Relaxed structures: Lu3ScS3O4

In Lu3ScS3O4, every S atom was replaced by Se or Te. Each began in the structure of Lu3ScS3O4, and the atoms and the lattice relaxed within its symmetry.

Lu3ScS3O4 (Amm2), relaxed in r2SCAN:
{"group": "Amm2", "cell": {"a": 8.01, "b": 3.636, "c": 11.655}, "sites": [["Lu", "2b", 0.5, 0, 0.0142], ["Lu", "4c", 0.2352, 0, 0.6864], ["O", "2a", 0, 0, 0.592], ["O", "2b", 0.5, 0, 0.6198], ["O", "4c", 0.2402, 0, 0.0803], ["S", "2a", 0, 0, 0.3254], ["S", "4c", 0.3658, 0, 0.3491], ["Sc", "2a", 0, 0, 0.008]]}

Lu3ScSe3O4 (Amm2), unstable to distortion according to a learned potential, relaxed in PBEsol:
{"group": "Amm2", "cell": {"a": 8.111, "b": 3.69, "c": 11.944}, "sites": [["Lu", "2b", 0.5, 0, 0.0125], ["Lu", "4c", 0.2415, 0, 0.6791], ["O", "2a", 0, 0, 0.5952], ["O", "2b", 0.5, 0, 0.6133], ["O", "4c", 0.241, 0, 0.0809], ["Sc", "2a", 0, 0, 0.016], ["Se", "2a", 0, 0, 0.3321], ["Se", "4c", 0.3428, 0, 0.3509]]}

Lu3ScTe3O4 (Amm2), unstable to distortion according to a learned potential, relaxed in PBEsol:
{"group": "Amm2", "cell": {"a": 8.687, "b": 3.786, "c": 12.369}, "sites": [["Lu", "2b", 0.5, 0, 0.0202], ["Lu", "4c", 0.2437, 0, 0.6673], ["O", "2a", 0, 0, 0.5988], ["O", "2b", 0.5, 0, 0.6111], ["O", "4c", 0.2392, 0, 0.0802], ["Sc", "2a", 0, 0, 0.028], ["Te", "2a", 0, 0, 0.335], ["Te", "4c", 0.337, 0, 0.3515]]}

Lu3ScSe3O4 (Amm2), held on the lattice of Lu3ScS3O4, relaxed in r2SCAN:
{"group": "Amm2", "cell": {"a": 8.01, "b": 3.636, "c": 11.655}, "sites": [["Lu", "2b", 0.5, 0, 0.0148], ["Lu", "4c", 0.238, 0, 0.6818], ["O", "2a", 0, 0, 0.5914], ["O", "2b", 0.5, 0, 0.6192], ["O", "4c", 0.2402, 0, 0.08], ["Sc", "2a", 0, 0, 0.0107], ["Se", "2a", 0, 0, 0.3256], ["Se", "4c", 0.3457, 0, 0.353]]}

Lu3ScSe3O4 (Amm2), held on the lattice of Lu3ScS3O4, relaxed in PBEsol:
{"group": "Amm2", "cell": {"a": 7.924, "b": 3.617, "c": 11.569}, "sites": [["Lu", "2b", 0.5, 0, 0.0144], ["Lu", "4c", 0.2376, 0, 0.6824], ["O", "2a", 0, 0, 0.5897], ["O", "2b", 0.5, 0, 0.6199], ["O", "4c", 0.24, 0, 0.0803], ["Sc", "2a", 0, 0, 0.0094], ["Se", "2a", 0, 0, 0.3243], ["Se", "4c", 0.3435, 0, 0.354]]}
